Relaxed structures: Pm-3m YMg(100) on Fm-3m SrS(100)

5 cells of YMg(100) on 4 of SrS(100), with [02-1] along [011]; the film is strained by +0.2% and +0.2% in the plane and −0.1% along its normal. The learned potential PET-MAD placed the film on the substrate, for up to three pairs of terminations. DFT then relaxed up to 6 Å on each side of the interface, with the rest of the substrate held and the rest of the film rigid, and the same atoms of each slab alone.

The interface (20 Mg, 24 S, 24 Sr and 20 Y atoms), relaxed in r2SCAN+rVV10:
88
Lattice="8.5205 0 0 0 8.5205 0 0 0 44.8" pbc="T T F"
S 0.004 0.003 6.761
S 4.264 0.003 6.761
Sr 2.134 2.133 6.806
Sr 6.394 2.133 6.806
S 0.004 4.264 6.761
S 4.264 4.264 6.761
Sr 2.134 6.393 6.806
Sr 6.394 6.393 6.806
Sr 0.005 0.004 9.748
Sr 4.265 0.004 9.748
Sr 0.005 4.264 9.748
Sr 4.265 4.264 9.748
S 2.133 2.134 9.764
S 6.393 2.134 9.764
S 2.133 6.395 9.764
S 6.393 6.395 9.764
S 0 0 12.77
S 4.26 0 12.77
Sr 2.13 2.13 12.77
Sr 6.39 2.13 12.77
S 0 4.26 12.77
S 4.26 4.26 12.77
Sr 2.13 6.39 12.77
Sr 6.39 6.39 12.77
Sr 0 0 15.783
Sr 4.26 0 15.783
S 2.13 2.13 15.783
S 6.39 2.13 15.783
Sr 0 4.26 15.783
Sr 4.26 4.26 15.783
S 2.13 6.39 15.783
S 6.39 6.39 15.783
Sr 2.131 2.125 18.786
Sr 6.396 2.132 18.786
S 0.006 4.257 18.83
S 4.267 4.256 18.791
Sr 2.138 6.381 18.787
Sr 6.402 6.388 18.786
S 0.006 8.517 18.791
S 4.267 8.517 18.755
Sr 4.27 4.252 21.746
Sr 0.012 8.515 21.745
Sr 4.273 8.514 21.688
S 2.12 2.04 21.824
S 6.32 2.146 21.823
Sr 0.011 4.254 21.841
S 2.226 6.364 21.825
S 6.423 6.466 21.825
Y 1.943 1.434 24.561
Y 5.73 2.331 24.56
Y 2.835 6.178 24.56
Y 6.618 7.061 24.56
Y 0.029 4.25 25.443
Mg 4.287 8.513 26.419
Mg 7.805 1.374 26.631
Mg 2.908 3.512 26.625
Mg 5.674 4.986 26.635
Mg 0.76 7.128 26.631
Y 1.848 0.959 28.507
Y 5.254 2.429 28.512
Y 3.317 6.072 28.507
Y 6.724 7.542 28.511
Y 0.028 4.25 28.577
Mg 7.694 1.694 30.397
Mg 2.582 3.398 30.397
Mg 5.99 5.102 30.397
Mg 0.878 6.806 30.397
Mg 4.286 8.51 30.397
Y 1.73 0.842 32.295
Y 5.138 2.546 32.295
Y 0.026 4.25 32.295
Y 3.434 5.954 32.295
Y 6.842 7.658 32.295
Mg 7.697 1.693 34.163
Mg 2.584 3.397 34.163
Mg 5.993 5.102 34.163
Mg 0.88 6.806 34.163
Mg 4.288 8.51 34.163
Y 1.73 0.839 36.071
Y 5.139 2.543 36.071
Y 0.026 4.248 36.071
Y 3.434 5.952 36.071
Y 6.843 7.656 36.071
Mg 7.697 1.691 38.008
Mg 2.585 3.395 38.008
Mg 5.993 5.099 38.008
Mg 0.881 6.803 38.008
Mg 4.289 8.507 38.008

The strained slab of Pm-3m YMg(100) alone (20 Mg and 20 Y atoms), relaxed in r2SCAN+rVV10:
40
Lattice="8.5205 0 0 0 8.5205 0 0 0 26.88" pbc="T T F"
Y 1.743 0.836 6.912
Y 5.15 2.54 6.913
Y 0.038 4.245 6.912
Y 3.446 5.949 6.912
Y 6.854 7.654 6.912
Mg 7.707 1.689 8.698
Mg 2.594 3.393 8.698
Mg 6.002 5.097 8.698
Mg 0.89 6.801 8.698
Mg 4.298 8.505 8.7
Y 1.742 0.837 10.557
Y 5.15 2.541 10.556
Y 0.037 4.245 10.557
Y 3.446 5.949 10.557
Y 6.854 7.653 10.557
Mg 7.706 1.689 12.434
Mg 2.594 3.393 12.434
Mg 6.002 5.097 12.434
Mg 0.89 6.801 12.434
Mg 4.298 8.505 12.434
Y 1.742 0.837 14.333
Y 5.15 2.541 14.333
Y 0.037 4.245 14.333
Y 3.446 5.949 14.333
Y 6.854 7.653 14.333
Mg 7.708 1.688 16.201
Mg 2.596 3.392 16.201
Mg 6.004 5.096 16.201
Mg 0.892 6.801 16.201
Mg 4.3 8.505 16.201
Y 1.742 0.834 18.109
Y 5.15 2.538 18.109
Y 0.038 4.242 18.109
Y 3.446 5.946 18.109
Y 6.854 7.651 18.109
Mg 7.709 1.686 20.045
Mg 2.597 3.39 20.045
Mg 6.005 5.094 20.045
Mg 0.893 6.798 20.045
Mg 4.301 8.502 20.045

The interface (20 Mg, 24 S, 24 Sr and 20 Y atoms), relaxed in r2SCAN+rVV10:
88
Lattice="8.5205 0 0 0 8.5205 0 0 0 44.8" pbc="T T F"
S 0.004 0.003 6.9
S 4.264 0.003 6.9
Sr 2.134 2.133 6.946
Sr 6.394 2.133 6.946
S 0.004 4.264 6.9
S 4.264 4.264 6.9
Sr 2.134 6.393 6.946
Sr 6.394 6.393 6.946
Sr 0.005 0.004 9.888
Sr 4.265 0.004 9.888
S 2.133 2.134 9.903
S 6.393 2.134 9.903
Sr 0.005 4.264 9.888
Sr 4.265 4.264 9.888
S 2.133 6.395 9.903
S 6.393 6.395 9.903
S 0 0 12.91
S 4.26 0 12.91
Sr 2.13 2.13 12.91
Sr 6.39 2.13 12.91
S 0 4.26 12.91
S 4.26 4.26 12.91
Sr 2.13 6.39 12.91
Sr 6.39 6.39 12.91
Sr 0 0 15.923
Sr 4.26 0 15.923
S 2.13 2.13 15.923
S 6.39 2.13 15.923
Sr 0 4.26 15.923
Sr 4.26 4.26 15.923
S 2.13 6.39 15.923
S 6.39 6.39 15.923
S 0 -0.001 18.935
S 4.26 -0.001 18.919
Sr 2.13 2.122 18.916
Sr 6.383 2.13 18.914
S 0 4.26 18.94
S 4.26 4.26 18.936
Sr 2.138 6.389 18.915
Sr 6.391 6.397 18.916
Sr 0 0 21.92
S 2.097 2.063 21.899
S 6.326 2.162 21.894
Sr 0 4.259 21.927
Sr 4.261 4.259 21.925
S 2.195 6.356 21.895
S 6.425 6.454 21.899
Sr 4.261 8.519 21.928
Mg 2.729 6.206 24.45
Mg 1.94 1.511 24.457
Mg 5.796 2.308 24.45
Mg 6.587 6.999 24.457
Mg 0.005 4.251 25.2
Y 4.264 8.514 26.555
Y 7.803 1.599 26.789
Y 2.657 3.534 26.788
Y 5.875 4.974 26.789
Y 0.724 6.902 26.793
Mg 1.808 0.867 28.641
Mg 5.138 2.449 28.641
Mg 0.005 4.25 28.576
Mg 3.392 6.056 28.642
Mg 6.72 7.639 28.641
Y 7.673 1.696 30.48
Y 2.56 3.4 30.48
Y 5.968 5.104 30.48
Y 0.856 6.808 30.48
Y 4.264 8.512 30.48
Mg 1.708 0.844 32.378
Mg 5.116 2.548 32.378
Mg 0.004 4.252 32.378
Mg 3.412 5.956 32.378
Mg 6.821 7.66 32.378
Y 7.67 1.696 34.266
Y 2.558 3.4 34.266
Y 5.966 5.104 34.266
Y 0.854 6.808 34.266
Y 4.262 8.513 34.266
Mg 1.71 0.846 36.157
Mg 5.118 2.55 36.157
Mg 0.006 4.254 36.157
Mg 3.414 5.958 36.157
Mg 6.822 7.662 36.157
Y 7.673 1.694 37.978
Y 2.561 3.398 37.978
Y 5.969 5.102 37.978
Y 0.857 6.806 37.978
Y 4.265 8.511 37.978

The strained slab of Pm-3m YMg(100) alone (20 Mg and 20 Y atoms), relaxed in r2SCAN+rVV10:
40
Lattice="8.5205 0 0 0 8.5205 0 0 0 26.88" pbc="T T F"
Mg 1.703 0.834 6.804
Mg 5.109 2.547 6.803
Mg 0.005 4.248 6.799
Mg 3.414 5.945 6.806
Mg 6.824 7.655 6.805
Y 7.669 1.69 8.801
Y 2.559 3.392 8.803
Y 5.968 5.099 8.802
Y 0.857 6.803 8.803
Y 4.263 8.507 8.801
Mg 1.706 0.838 10.692
Mg 5.115 2.542 10.692
Mg 0.002 4.246 10.691
Mg 3.411 5.951 10.692
Mg 6.818 7.655 10.691
Y 7.67 1.691 12.549
Y 2.558 3.395 12.549
Y 5.966 5.099 12.549
Y 0.854 6.803 12.549
Y 4.262 8.507 12.549
Mg 1.706 0.839 14.447
Mg 5.114 2.543 14.447
Mg 0.002 4.247 14.447
Mg 3.41 5.951 14.447
Mg 6.818 7.655 14.447
Y 7.668 1.691 16.336
Y 2.556 3.395 16.336
Y 5.964 5.099 16.336
Y 0.852 6.803 16.336
Y 4.26 8.507 16.336
Mg 1.708 0.84 18.227
Mg 5.116 2.544 18.227
Mg 0.004 4.248 18.227
Mg 3.412 5.953 18.227
Mg 6.82 7.657 18.227
Y 7.671 1.689 20.048
Y 2.559 3.393 20.048
Y 5.967 5.097 20.048
Y 0.855 6.801 20.048
Y 4.263 8.505 20.048
